Relaxed surfaces of Y5Pd2Te2 (Cmce)

Miller indices refer to the conventional cell with roughly a = 15.4 Å, b = 7.7 Å, c = 7.7 Å. A slab's termination, or an adsorbate's site, needn't be the most stable one. Unless it was free, the lattice is the bulk crystal's, which may come from another functional.

A (100) slab (8 Pd, 8 Te and 20 Y atoms), relaxed in PBEsol:
36
Lattice="7.6544 0 0 0 7.7553 0 0 0 29.3513" pbc="T T F"
Te 0 0 7.655
Te 3.827 3.878 7.655
Y 2.552 1.304 8.957
Y 6.379 2.574 8.957
Y 1.275 5.181 8.957
Y 5.102 6.452 8.957
Y 0 0 10.835
Pd 4.84 1.031 10.823
Pd 1.012 2.847 10.823
Y 3.827 3.878 10.835
Pd 6.642 4.909 10.823
Pd 2.815 6.724 10.823
Y 2.603 1.258 12.723
Y 6.431 2.619 12.723
Y 1.224 5.136 12.723
Y 5.051 6.497 12.723
Te 0 0 14.017
Te 3.827 3.878 14.017
Te 3.827 0 15.334
Te 0 3.878 15.334
Y 1.224 1.258 16.629
Y 5.051 2.619 16.629
Y 2.603 5.136 16.629
Y 6.431 6.497 16.629
Y 3.827 0 18.516
Pd 6.642 1.031 18.528
Pd 2.815 2.847 18.528
Y 0 3.878 18.516
Pd 4.84 4.909 18.528
Pd 1.012 6.724 18.528
Y 1.275 1.304 20.395
Y 5.102 2.574 20.395
Y 2.552 5.181 20.395
Y 6.379 6.452 20.395
Te 3.827 0 21.696
Te 0 3.878 21.696

A (113) slab (20 Pd, 20 Te and 50 Y atoms), relaxed in PBEsol:
90
Lattice="8.6172 0 0 1.8521 22.1422 0 0 0 26.3543" pbc="T T F"
Te 0.733 7.63 7.658
Te 6.112 19.143 7.776
Y 0.584 4.428 7.943
Y 7.535 0.855 7.996
Pd 5.521 10.905 8.025
Y 8.789 17.724 8.118
Y 3.469 6.326 8.353
Y 3.875 2.783 8.506
Pd 7.402 15.074 8.478
Y 4.001 21.303 8.503
Te 6.239 4.963 8.6
Y 2.888 9.771 8.562
Y 4.754 13.787 8.58
Te 2.961 16.363 8.741
Pd 9.969 20.345 8.778
Y 6.448 8.263 8.946
Y 7.933 12.232 9.013
Pd 1.234 1.832 9.057
Y 5.867 16.84 10.033
Pd 2.236 4.364 10.149
Te 2.306 12.463 10.053
Y 7.515 20.27 10.251
Te 5.714 1.287 10.48
Pd 4.009 8.231 10.484
Y 9.256 15.156 10.561
Y 5.229 11.093 10.704
Y 1.232 7.073 10.815
Pd 6.451 13.829 10.823
Y 2.292 18.602 10.81
Y 8.044 3.33 10.916
Y 10.398 22.06 11.046
Te 8.137 9.756 11.068
Y 4.633 5.447 11.42
Pd 8.251 17.711 11.358
Te 4.636 20.691 11.448
Y 2.79 1.713 11.552
Y 2.383 10.083 12.238
Y 4.097 13.867 12.454
Te 7.541 5.889 12.622
Y 5.801 8.473 12.798
Te 4.141 16.979 12.768
Pd 9.178 20.082 12.753
Y 7.512 12.257 12.996
Pd 3.065 7.276 13.073
Y 1.745 4.572 13.177
Y 6.98 15.644 13.177
Pd 0.425 1.868 13.282
Y 6.447 19.031 13.358
Y 6.306 0.671 13.556
Pd 4.781 11.205 13.601
Te 1.201 14.308 13.586
Te 4.566 3.256 13.732
Y 9.862 17.42 13.9
Y 2.959 21.204 14.116
Y 0.7 7.432 14.802
Y 7.474 3.698 14.935
Te 9.323 10.596 14.906
Pd 5.708 13.576 14.996
Y 3.561 9.227 15.309
Te 5.822 21.531 15.286
Y 4.063 5.815 15.438
Y 2.258 2.071 15.539
Y 3.05 12.685 15.545
Pd 7.508 17.458 15.532
Y 8.731 20.194 15.651
Y 4.703 16.131 15.793
Pd 8.098 0.913 15.87
Te 6.393 7.858 15.875
Y 6.444 11.017 16.104
Pd 1.253 4.781 16.206
Y 8.092 14.447 16.321
Te 3.036 18.824 16.302
Pd 2.256 7.312 17.297
Y 6.026 19.055 17.341
Y 5.659 0.882 17.409
Pd 3.99 10.942 17.576
Te 2.381 14.924 17.613
Te 5.868 4.181 17.755
Y 8.232 6.361 17.849
Y 9.205 17.5 17.774
Y 2.454 21.516 17.792
Y 1.34 9.984 17.851
Pd 6.557 16.213 17.877
Y 8.638 2.819 18.001
Y 5.17 13.563 18.236
Pd 8.438 20.382 18.329
Y 2.905 4.717 18.412
Y 4.572 8.29 18.359
Te 7.847 12.144 18.579
Te 2.757 1.515 18.697

A (131) slab (20 Pd, 20 Te and 50 Y atoms), relaxed in PBEsol:
90
Lattice="11.5258 0 0 -5.1927 16.3861 0 0 0 26.4228" pbc="T T F"
Te 8.423 5.211 7.652
Te 5.861 13.33 7.802
Y 2.367 1.5 7.862
Y 5.357 4.086 7.932
Y 3.749 15.588 8.091
Pd -1.658 10.542 8.202
Y -0.183 4.048 8.376
Y 2.787 6.704 8.411
Y 6.335 7.409 8.363
Pd 1.581 13.557 8.505
Pd -0.347 1.201 8.644
Te 4.198 9.659 8.57
Y 1.193 10.651 8.605
Te 6.689 1.406 8.713
Y -1.585 7.716 8.666
Pd 2.661 3.937 8.967
Y 7.152 10.83 9.144
Y -1.234 13.244 9.132
Y 3.731 12.602 10.021
Pd 4.772 5.619 10.131
Y 6.619 15.189 10.081
Te -1.867 16.158 10.263
Te 0.917 8.071 10.462
Pd 7.915 8.392 10.547
Y 9.187 1.621 10.619
Y 1.194 15.335 10.628
Y 7.597 5.432 10.811
Y 1.136 2.109 10.884
Y 4.587 2.609 10.885
Y -1.371 10.333 10.9
Pd 0.843 12.342 10.948
Pd 3.985 15.208 11.209
Te -0.969 4.452 11.328
Y 5.001 8.223 11.391
Te -3.437 12.729 11.372
Y 2.088 5.344 11.51
Y -1.453 7.344 12.446
Pd 11.206 0.381 12.598
Te 7.167 2.898 12.684
Y 1.629 10.121 12.681
Te 4.598 11.074 12.676
Y 7.528 10.106 13.046
Y 5.083 5.186 13.211
Pd 7.26 7.235 13.168
Y -0.892 12.866 13.202
Y 2.487 13.379 13.211
Y 5.866 13.893 13.221
Pd 2.907 3.138 13.255
Y 2.639 0.267 13.376
Y 8.538 0.251 13.742
Te 3 7.475 13.738
Te 0.376 15.685 13.746
Pd -1.04 9.992 13.825
Y 0.094 3.029 13.977
Y 8.079 5.029 14.913
Y 5.165 2.15 15.032
Te -0.391 5.921 15.094
Te -3.115 14.03 15.051
Pd 0.989 11.551 15.213
Y 0.011 0.04 15.523
Y 5.579 7.764 15.538
Y -2.495 8.264 15.539
Pd 4.131 14.417 15.475
Y 2.57 4.94 15.612
Y 0.98 8.751 15.804
Y 3.78 11.424 15.795
Pd 2.251 1.981 15.875
Te 9.249 2.302 15.961
Te 6.841 10.601 16.159
Pd 5.395 4.754 16.292
Y -1.645 11.57 16.342
Y 1.243 14.157 16.402
Y 6.208 13.515 17.291
Y -2.178 15.929 17.279
Pd 7.506 6.436 17.455
Te 3.478 8.967 17.71
Y 0.226 2.657 17.757
Pd -1.012 9.172 17.779
Y 3.781 16.108 17.818
Te 5.968 0.714 17.853
Pd 3.393 13.202 17.918
Y 7.38 3.669 18.012
Y -1.177 6.325 18.047
Y 3.831 2.964 18.06
Pd -4.894 16.217 18.22
Y 1.225 11.171 18.331
Y 4.81 6.287 18.491
Y 7.799 8.873 18.561
Te -0.887 13.429 18.621
Te 1.743 5.162 18.771

A (331) slab (20 Pd, 20 Te and 50 Y atoms), relaxed in PBEsol:
90
Lattice="8.6172 0 0 3.4898 23.9847 0 0 0 26.8791" pbc="T T F"
Te 11.487 21.711 7.373
Y 0.532 0.539 8.093
Te 6.38 1.81 8.178
Y 1.143 4.401 8.158
Y 2.831 18.932 8.734
Y 2.438 14.625 8.797
Pd 4.558 16.56 8.819
Y 3.705 9.181 8.923
Y 5.372 21.39 8.97
Pd 3.788 12.132 9.156
Pd 2.889 6.365 9.322
Y 4.061 0.229 9.472
Y 4.551 3.978 9.53
Pd 2.155 2.384 9.624
Te 9.203 17.02 9.78
Te 7.392 5.191 9.986
Te 8.212 20.943 9.987
Y 9.895 11.575 10.149
Y 9.224 7.714 10.196
Te 6.437 9.066 10.249
Y 5.631 14.215 10.209
Y 6.37 18.235 10.279
Y 11.065 22.162 10.619
Pd 4.868 23.778 10.611
Y 8.011 2.21 10.859
Pd 4.074 19.722 11.016
Y 3.423 16.685 11.288
Y 1.727 4.741 11.401
Pd 2.993 13.703 11.395
Pd 2.322 9.473 11.605
Y 4.182 7.254 11.721
Y 4.65 11.168 11.7
Te 7.515 12.427 12.035
Te 5.729 0.343 12.089
Y 9.872 19.178 12.095
Y 9.172 15.061 12.262
Y 5.901 21.682 12.289
Y 2.832 1.668 12.37
Te 6.28 16.187 12.61
Te 4.578 4.248 12.733
Y 8.107 9.444 12.919
Pd 1.329 7.099 12.959
Y 7.47 5.323 13.145
Y 0 0 13.44
Y 1.745 11.992 13.44
Pd 3.093 21.08 13.365
Pd 9.014 2.905 13.514
Y 4.637 18.662 13.734
Pd 10.778 16.886 13.92
Y 4 14.54 13.96
Te 7.529 19.737 14.147
Te 5.827 7.798 14.269
Y 9.275 22.317 14.509
Y 6.206 2.303 14.59
Y 2.935 8.924 14.617
Y 2.235 4.807 14.785
Te 4.592 11.558 14.844
Te 6.378 23.641 14.79
Y 7.457 12.817 15.18
Y 7.925 16.731 15.158
Pd 9.785 14.512 15.274
Pd 9.114 10.282 15.484
Y 10.38 19.244 15.479
Y 8.684 7.299 15.592
Pd 8.033 4.262 15.863
Y 4.096 21.775 16.02
Pd 7.239 0.207 16.268
Y 1.042 1.822 16.26
Y 5.736 5.75 16.601
Te 5.67 14.919 16.631
Y 6.476 9.77 16.671
Y 2.212 12.41 16.73
Y 2.883 16.27 16.683
Te 3.895 3.042 16.893
Te 4.715 18.793 16.893
Te 2.904 6.965 17.1
Y 7.556 20.006 17.349
Pd 9.952 21.601 17.255
Y 8.046 23.756 17.407
Pd 9.218 17.62 17.557
Pd 8.319 11.853 17.723
Y 6.735 2.595 17.909
Y 8.402 14.804 17.957
Y 9.276 5.053 18.145
Pd 7.549 7.425 18.06
Y 9.669 9.36 18.082
Y 10.964 19.584 18.722
Te 5.727 22.174 18.701
Y 11.575 23.446 18.786
Te 0.62 2.273 19.506

A (112) slab (16 Pd, 16 Te and 40 Y atoms), relaxed in PBEsol with the first 27 atoms held:
72
Lattice="8.6172 0 0 -1.6376 15.8257 0 0 0 28.5937" pbc="T T F"
Y 0.603 4.172 11.892
Y -0.496 11.658 12.128
Y 3.49 6.062 12.237
Y 7.475 0.466 12.346
Y 6.377 7.952 12.582
Y 4.012 2.668 12.723
Te 6.328 4.81 12.928
Te 2.397 12.195 13.22
Y 0.629 14.788 13.176
Pd 1.274 1.721 13.474
Pd 6.508 13.648 13.579
Y 5.235 10.944 13.912
Pd 3.961 8.239 14.244
Pd 2.216 4.341 14.349
Y 1.223 7.099 14.647
Te -0.545 9.692 14.603
Te 5.779 1.252 14.895
Y 8.095 3.394 15.1
Y 4.093 13.935 15.242
Y 4.632 5.596 15.478
Y 0 0 15.587
Y 2.348 10.23 15.695
Y 2.887 1.89 15.931
Y -1.116 12.432 16.073
Te 1.2 14.574 16.278
Y 5.757 8.726 16.526
Te 7.524 6.134 16.57
Te -0.379 5.996 7.839
Pd 2.07 0.57 7.989
Te 4.234 13.313 8.063
Y 1.177 3.34 8.156
Y 4.078 10.2 8.724
Y 6.4 15.485 8.665
Y 4.465 1.847 8.913
Y 6.966 12.074 8.938
Y 2.435 6.586 9.098
Te 1.108 10.751 9.347
Y 1.356 13.97 9.33
Y 7.39 8.554 9.366
Y 5.831 5.204 9.786
Te 7.395 2.458 9.858
Pd 3.067 3.952 10.092
Pd 4.73 7.806 10.189
Y 1.731 1.152 10.677
Pd -1.133 14.229 10.846
Pd 5.743 10.403 10.941
Y 4.738 13.134 11.286
Te 2.972 15.735 11.307
Te 0.644 7.322 11.549
Y 2.915 9.458 11.777
Pd 4.758 11.496 16.849
Pd 2.996 7.674 16.976
Y 1.765 4.894 17.18
Pd 0.514 2.191 17.534
Pd 5.696 14.136 17.828
Y 6.273 0.958 18.009
Te 4.657 3.639 18.041
Te 0.694 11.086 18.406
Y 0.525 7.902 18.493
Y 3.025 13.242 18.458
Y -0.553 15.333 18.77
Y 7.628 4.104 19.016
Y 3.514 9.859 18.989
Y 4.06 6.438 19.156
Y 6.351 11.702 19.211
Te 6.269 8.527 19.737
Y 2.187 2.66 19.781
Pd 1.425 5.489 19.846
Te 3.909 0.013 20.107
Pd 8.152 1.408 20.063
Pd 4.155 12.175 20.746
Y 5.073 14.823 20.754

A (111) slab (16 Pd, 16 Te and 40 Y atoms), relaxed in PBEsol:
72
Lattice="10.8965 0 0 5.3769 16.3266 0 0 0 25.5711" pbc="T T F"
Y 10.561 16.045 7.654
Y 6.068 16.098 7.718
Y 8.26 1.906 8.04
Y 5.173 10.219 8.322
Te 10.974 13.127 8.393
Te 7.531 4.815 8.568
Te 5.581 13.226 8.586
Te 2.842 5.1 8.946
Pd 2.977 0.454 9.048
Pd 10.706 8.712 8.99
Y 13.719 14.757 9.146
Y 4.801 2.796 9.481
Y 5.335 6.741 9.521
Y 8.92 10.831 9.585
Y 1.109 2.67 9.681
Y 12.501 10.771 9.741
Pd 6.707 0.681 9.944
Pd 9.849 0.763 9.913
Pd 6.738 9.127 10.267
Pd 3.911 9.163 10.501
Y 8.88 7.252 10.647
Y 12.556 7.356 10.691
Y 10.111 15.09 10.83
Y 6.472 15.438 10.935
Y 8.243 3.204 11.209
Y 5.206 11.639 11.331
Pd 2.771 1.396 11.63
Pd 10.638 9.565 11.644
Te 10.765 4.888 11.7
Te 8.064 12.926 11.746
Te 13.299 13.047 11.727
Te 5.623 4.784 11.86
Y 13.651 16.129 12.321
Y 5.436 1.725 12.632
Y 2.784 4.053 12.728
Y 7.898 9.877 12.707
Y 5.21 7.746 12.843
Y 10.992 1.922 12.864
Y 13.454 10.074 12.939
Y 10.616 11.996 13.25
Te 2.371 7.015 13.712
Te 10.968 15.079 13.844
Te 5.307 15.2 13.825
Pd 8.252 2.234 13.927
Te 8.126 6.911 13.871
Pd 5.223 10.403 13.941
Y 2.788 0.16 14.24
Y 10.648 8.595 14.362
Y 6.899 12.688 14.636
Y 14.157 13.035 14.741
Y 6.335 4.443 14.881
Y 10.011 4.547 14.924
Pd 4.083 2.635 15.07
Pd 1.256 2.672 15.304
Pd 12.184 11.117 15.627
Pd 9.041 11.036 15.658
Y 6.389 1.028 15.83
Y 6.885 9.129 15.89
Y 9.971 0.968 15.986
Y 2.659 5.058 16.05
Y 3.193 9.003 16.09
Y 10.549 13.369 16.425
Pd 5.017 11.345 16.524
Pd 8.184 3.087 16.581
Te 5.152 6.699 16.625
Te 11.359 6.984 17.003
Te 7.79 14.899 16.985
Y 2.821 1.58 17.249
Te 13.294 14.998 17.178
Y 10.631 9.893 17.531
Y 7.303 12.028 17.853
Y 13.706 12.08 17.918

A (111) slab (24 Pd, 24 Te and 60 Y atoms), relaxed in PBEsol:
108
Lattice="10.8965 0 0 5.3769 16.3266 0 0 0 30.7067" pbc="T T F"
Y 5.938 16.116 7.735
Y 10.516 16.057 7.67
Y 8.228 1.927 8.066
Y 5.281 10.223 8.254
Te 10.944 13.159 8.481
Te 7.633 4.874 8.575
Te 5.489 13.233 8.607
Te 2.813 5.094 8.667
Pd 10.756 8.667 8.945
Pd 2.871 0.466 9.015
Y 13.65 14.788 9.201
Y 5.308 6.71 9.368
Y 4.664 2.76 9.517
Y 12.559 10.736 9.649
Y 8.971 10.786 9.579
Y 1.087 2.721 9.676
Pd 6.66 0.73 9.975
Pd 9.797 0.788 9.965
Pd 3.902 9.111 10.349
Pd 6.76 9.106 10.256
Y 8.895 7.248 10.585
Y 12.606 7.251 10.642
Y 9.974 15.243 10.847
Y 6.41 15.417 10.943
Y 8.159 3.226 11.206
Y 5.308 11.522 11.333
Pd 2.734 1.4 11.631
Pd 10.738 9.529 11.584
Te 10.775 4.873 11.655
Te 8.09 12.929 11.727
Te 13.439 12.973 11.724
Te 5.446 4.804 11.786
Y 13.559 16.038 12.409
Y 5.313 7.847 12.603
Y 5.432 1.766 12.723
Y 8.06 9.917 12.743
Y 10.877 1.84 12.811
Y 13.484 9.954 12.818
Y 2.705 3.942 13.024
Y 10.757 12.041 13.122
Te 2.54 6.969 13.801
Te 8.093 6.964 13.791
Te 5.314 15.142 13.84
Te 10.831 15.126 13.841
Pd 8.132 2.226 13.942
Pd 5.309 10.406 14.022
Y 2.708 0.332 14.329
Y 10.757 8.519 14.353
Y 9.84 4.54 14.698
Y 7.043 12.656 14.717
Y 14.428 12.705 14.729
Y 6.333 4.51 14.759
Pd 1.17 2.74 15.319
Pd 4.083 2.722 15.306
Pd 9.288 10.894 15.401
Pd 12.201 10.877 15.387
Y 7.038 9.107 15.948
Y 9.839 0.912 15.977
Y 6.328 0.96 15.989
Y 3.53 9.077 16.009
Y 2.613 5.098 16.353
Y 10.663 13.285 16.378
Pd 8.061 3.21 16.685
Pd 5.238 11.39 16.765
Te 10.831 6.648 16.905
Te 5.278 6.653 16.915
Te 7.917 14.817 16.866
Te 13.433 14.802 16.867
Y 2.614 1.576 17.584
Y 10.666 9.675 17.683
Y 10.783 3.662 17.888
Y 13.39 11.777 17.896
Y 5.311 3.7 17.964
Y 7.939 11.851 17.984
Y 8.057 5.77 18.104
Y 5.189 13.905 18.298
Te 7.925 8.813 18.921
Te 10.829 0.644 18.982
Te 5.28 0.688 18.98
Pd 2.633 4.088 19.123
Te 13.493 8.744 19.051
Pd 10.637 12.216 19.076
Y 8.063 2.095 19.374
Y 5.212 10.391 19.5
Y 12.337 14.526 19.763
Y 8.774 14.7 19.86
Y 4.476 6.369 20.122
Y 11.661 6.366 20.065
Pd 9.469 4.505 20.358
Pd 6.611 4.511 20.45
Pd 14.47 12.828 20.742
Pd 6.711 12.887 20.732
Y 12.284 10.896 21.03
Y 4.4 2.831 21.128
Y 11.708 2.881 21.058
Y 8.707 10.857 21.19
Y 8.063 6.907 21.339
Y 5.098 15.155 21.506
Pd 10.499 13.15 21.692
Pd 2.615 4.949 21.762
Te 10.558 8.523 22.04
Te 7.882 0.384 22.099
Te 5.738 8.743 22.132
Te 2.427 0.458 22.226
Y 8.09 3.394 22.452
Y 5.143 11.69 22.64
Y 12.81 13.827 22.972
Y 8.232 13.886 23.036

A (211) slab (20 Pd, 20 Te and 50 Y atoms), relaxed in PBEsol with the first 32 atoms held:
90
Lattice="10.8965 0 0 -0.1427 18.8572 0 0 0 26.419" pbc="T T F"
Y 8.172 2.124 11.289
Y 5.412 6.863 11.307
Te 2.688 5.261 11.373
Te 8.137 5.261 11.373
Pd 8.035 18.126 12.019
Y 1.673 10.979 12.099
Y 9.081 10.994 12.079
Y 6.321 15.733 12.096
Y 9.809 15.718 12.117
Pd -0.041 8.585 12.177
Te 0 2.594 12.822
Te 5.448 2.594 12.822
Y 2.724 0.991 12.889
Y -0.036 5.731 12.907
Y 2.688 7.855 13.209
Y 8.137 7.855 13.209
Pd 1.158 17.29 13.2
Pd 4.077 17.277 13.219
Y 5.412 9.979 13.512
Y 2.653 14.718 13.53
Te -0.071 13.116 13.596
Te 5.377 13.116 13.596
Pd 5.417 7.124 14.242
Y 3.704 4.73 14.32
Y 7.192 4.716 14.34
Y 6.321 18.848 14.302
Y 9.809 18.834 14.323
Pd 8.096 16.44 14.4
Te 2.688 10.448 15.046
Te 8.137 10.448 15.046
Y -0.036 8.846 15.112
Y 8.101 13.585 15.13
Y 0.884 0.302 7.908
Y 4.564 0.293 7.917
Pd 5.457 11.45 7.943
Te 5.513 5.774 8.318
Te 10.733 5.843 8.274
Y 8.154 4.152 8.495
Y 5.475 8.854 8.614
Y 8.31 11.125 8.722
Y 2.618 11.08 8.784
Pd 6.755 1.622 8.939
Pd 9.57 1.607 8.933
Te -0.101 16.362 8.998
Te 5.293 16.441 9.009
Y 8.023 17.899 9.139
Pd 2.706 0.988 9.844
Pd -0.034 10.461 9.819
Y 0.065 13.355 9.837
Y 4.588 3.246 9.891
Y 0.747 3.31 9.87
Y 1.658 7.852 9.924
Y 9.113 7.92 9.932
Te 8.018 13.689 10.441
Te 2.948 13.637 10.564
Y 2.592 16.789 10.622
Y 5.479 11.875 10.662
Pd 3.88 9.437 10.874
Pd 6.916 9.426 10.945
Y 5.468 0.014 11.048
Y 10.887 0.025 11.037
Y -0.091 15.696 15.371
Y 5.387 15.685 15.382
Pd 1.497 6.273 15.545
Pd 9.358 6.284 15.474
Y 10.794 3.835 15.757
Y 2.642 17.778 15.797
Te 2.429 2.072 15.855
Te 8.256 2.02 15.978
Y 7.16 7.79 16.487
Y 3.719 7.857 16.495
Y 4.63 12.399 16.549
Y 0.789 12.463 16.528
Y 5.312 2.355 16.582
Pd 5.411 5.248 16.6
Pd 2.671 14.721 16.575
Y 8.107 16.667 17.28
Te -0.059 18.125 17.41
Te 5.335 18.205 17.421
Pd 6.703 14.102 17.486
Pd 9.519 14.088 17.48
Y 2.759 4.63 17.635
Y 7.963 4.585 17.697
Y 10.798 6.855 17.805
Y 8.119 11.557 17.923
Te 5.54 9.866 18.145
Te 10.76 9.936 18.101
Pd 10.816 4.26 18.476
Y 0.812 15.416 18.502
Y 4.493 15.407 18.511

A (110) slab (16 Pd, 16 Te and 40 Y atoms), relaxed in PBEsol:
72
Lattice="8.6172 0 0 0 15.3087 0 0 0 29.1514" pbc="T T F"
Y 8.497 0.498 7.721
Y 2.445 5.141 8.249
Y 2.273 12.936 8.207
Pd 0.628 10.722 8.732
Pd 0.668 2.931 8.82
Te 5.718 15.212 8.843
Te 5.641 7.454 8.883
Y 2.842 8.807 9.225
Y 2.949 1.291 9.262
Y 7.555 5.105 9.623
Te 4.632 11.433 9.603
Y 7.504 12.788 9.668
Te 4.745 3.76 9.758
Pd 1.127 14.507 10.02
Pd 1.318 6.626 10.235
Y 7.971 8.781 10.541
Y 7.956 1.302 10.867
Y 1.794 3.87 11.227
Y 1.758 11.398 11.156
Y 3.997 14.051 11.316
Y 4.101 6.432 11.424
Pd 2.188 1.007 12.03
Pd 2.217 8.7 12.03
Te 7.527 11.446 12.487
Te 7.517 3.905 12.558
Y 4.643 10.301 12.568
Y 4.639 2.6 12.677
Y 0.595 14.072 12.993
Y 0.621 6.52 13.083
Te 6.298 15.279 13.127
Te 6.381 7.748 13.157
Pd 3.019 12.479 13.629
Pd 3.04 4.867 13.672
Y 1.212 2.546 14.305
Y 1.183 10.292 14.33
Y 3.514 7.757 14.596
Y 3.465 15.206 14.556
Y 5.768 5.108 14.846
Y 5.797 12.671 14.822
Pd 3.94 2.787 15.479
Pd 3.961 10.485 15.522
Te 0.682 7.685 16.025
Te 0.598 15.215 15.994
Y 6.359 1.134 16.069
Y 6.384 8.891 16.159
Y 2.341 5.054 16.475
Te 8.08 3.75 16.594
Y 2.336 12.662 16.583
Te 8.07 11.517 16.664
Pd 4.792 6.647 17.122
Pd 4.762 14.263 17.122
Y 2.879 1.222 17.727
Y 2.983 8.912 17.836
Y 5.186 3.784 17.924
Y 5.222 11.566 17.996
Y 7.64 6.353 18.285
Y 7.626 14.182 18.61
Pd 5.661 1.029 18.916
Pd 5.852 8.456 19.132
Te 2.235 3.895 19.394
Y 8.042 2.55 19.528
Y 8.093 10.175 19.483
Te 2.347 11.53 19.549
Y 4.031 6.363 19.89
Y 4.138 14.157 19.926
Te 1.338 0.201 20.269
Pd 6.312 4.723 20.332
Te 1.261 7.751 20.308
Pd 6.352 12.241 20.42
Y 4.535 2.513 20.902
Y 4.706 10.027 20.945
Y 7.1 7.156 21.431

A (211) slab (20 Pd, 20 Te and 50 Y atoms), relaxed in PBEsol with the first 32 atoms held:
90
Lattice="10.8965 0 0 -0.1427 18.8572 0 0 0 26.5747" pbc="T T F"
Y 8.172 2.124 11.367
Y 5.412 6.863 11.384
Te 2.688 5.261 11.451
Te 8.137 5.261 11.451
Pd 8.035 18.126 12.096
Y 1.673 10.979 12.177
Y 9.081 10.994 12.157
Y 6.321 15.733 12.174
Y 9.809 15.718 12.195
Pd -0.041 8.585 12.255
Te 0 2.594 12.9
Te 5.448 2.594 12.9
Y 2.724 0.991 12.967
Y -0.036 5.731 12.985
Y 2.688 7.855 13.287
Y 8.137 7.855 13.287
Pd 1.158 17.29 13.278
Pd 4.077 17.277 13.297
Y 5.412 9.979 13.59
Y 2.653 14.718 13.608
Te -0.071 13.116 13.674
Te 5.377 13.116 13.674
Pd 5.417 7.124 14.32
Y 3.704 4.73 14.397
Y 7.192 4.716 14.418
Y 6.321 18.848 14.38
Y 9.809 18.834 14.4
Pd 8.096 16.44 14.478
Te 2.688 10.448 15.124
Te 8.137 10.448 15.124
Y -0.036 8.846 15.19
Y 8.101 13.585 15.208
Y 0.91 0.353 7.934
Y 4.524 0.37 7.944
Pd 2.694 2.496 7.859
Te 10.723 5.84 8.311
Te 5.562 5.823 8.394
Y 8.164 4.134 8.572
Y 5.472 8.871 8.702
Y 8.429 11.086 8.834
Y 2.47 11.041 8.886
Pd 6.754 1.628 9.025
Pd 9.579 1.6 9.026
Te -0.113 16.358 9.054
Te 5.301 16.474 9.053
Y 8.026 17.904 9.217
Y 0.793 3.328 9.865
Y 4.545 3.276 9.886
Pd -0.033 10.427 9.915
Y 1.644 7.822 9.992
Y 9.096 7.88 9.989
Y 0.068 13.382 9.969
Pd 2.712 0.809 10.088
Te 7.994 13.672 10.486
Te 2.978 13.616 10.587
Y 2.594 16.768 10.67
Y 5.477 11.847 10.806
Pd 3.874 9.467 10.887
Pd 6.934 9.461 10.949
Y 5.456 0.022 11.106
Y 10.895 0.014 11.101
Y -0.079 15.687 15.469
Y 5.379 15.696 15.474
Pd 9.34 6.249 15.626
Pd 1.503 6.243 15.688
Y 10.797 3.863 15.768
Y 2.64 17.798 15.905
Te 2.399 2.093 15.988
Te 8.28 2.037 16.088
Pd 2.665 14.901 16.486
Y 5.309 2.327 16.606
Y 7.177 7.83 16.586
Y 3.733 7.888 16.583
Pd 5.41 5.282 16.66
Y 0.832 12.434 16.689
Y 4.584 12.381 16.71
Y 8.105 16.663 17.358
Pd 6.695 14.109 17.548
Pd 9.52 14.082 17.549
Te -0.067 18.093 17.522
Te 5.347 18.208 17.521
Y 7.844 4.623 17.741
Y 2.907 4.669 17.689
Y 10.801 6.839 17.873
Y 8.109 11.576 18.003
Te 10.711 9.887 18.18
Te 5.55 9.869 18.264
Y 0.852 15.339 18.631
Y 4.467 15.356 18.641
Pd 2.683 13.213 18.716

A (111) slab (8 Pd, 8 Te and 20 Y atoms), relaxed in PBEsol with the first 14 atoms held:
36
Lattice="8.6172 0 0 3.4898 10.3225 0 0 0 25.2838" pbc="T T F"
Y 2.267 3.912 10.843
Y 1.142 0.611 10.867
Y 8.095 8.728 11.225
Pd 8.146 2.965 11.593
Te 4.034 1.474 11.725
Te 5.779 6.635 11.725
Y 2.887 7.576 12.498
Y 6.872 0.515 12.786
Y 8.617 5.676 12.786
Y 5.73 3.776 13.073
Te 2.838 4.716 13.846
Te 4.583 9.878 13.846
Pd 9.088 8.387 13.978
Y 9.139 2.624 14.347
Y 0.288 0.259 7.682
Y 1.801 4.711 7.66
Y 9.319 8.342 8.079
Te 4.658 4.258 8.504
Te 6.388 9.252 8.57
Pd 9.011 2.704 8.917
Y 3.97 7.259 9.251
Y 6.32 1.772 9.61
Y 7.476 5.082 9.606
Pd 9.928 6.509 10.007
Pd 10.915 9.46 9.991
Y 3.997 0.516 14.887
Y 6.26 7.351 14.915
Pd 6.429 1.983 15.321
Pd 7.33 4.713 15.29
Y 10.813 9.631 15.943
Y 9.605 6.27 15.976
Y 4.572 4.132 16.276
Pd 8.21 8.666 16.582
Te 3.842 7.093 16.912
Te 2.224 2.209 16.955
Y 7.932 3.002 17.376
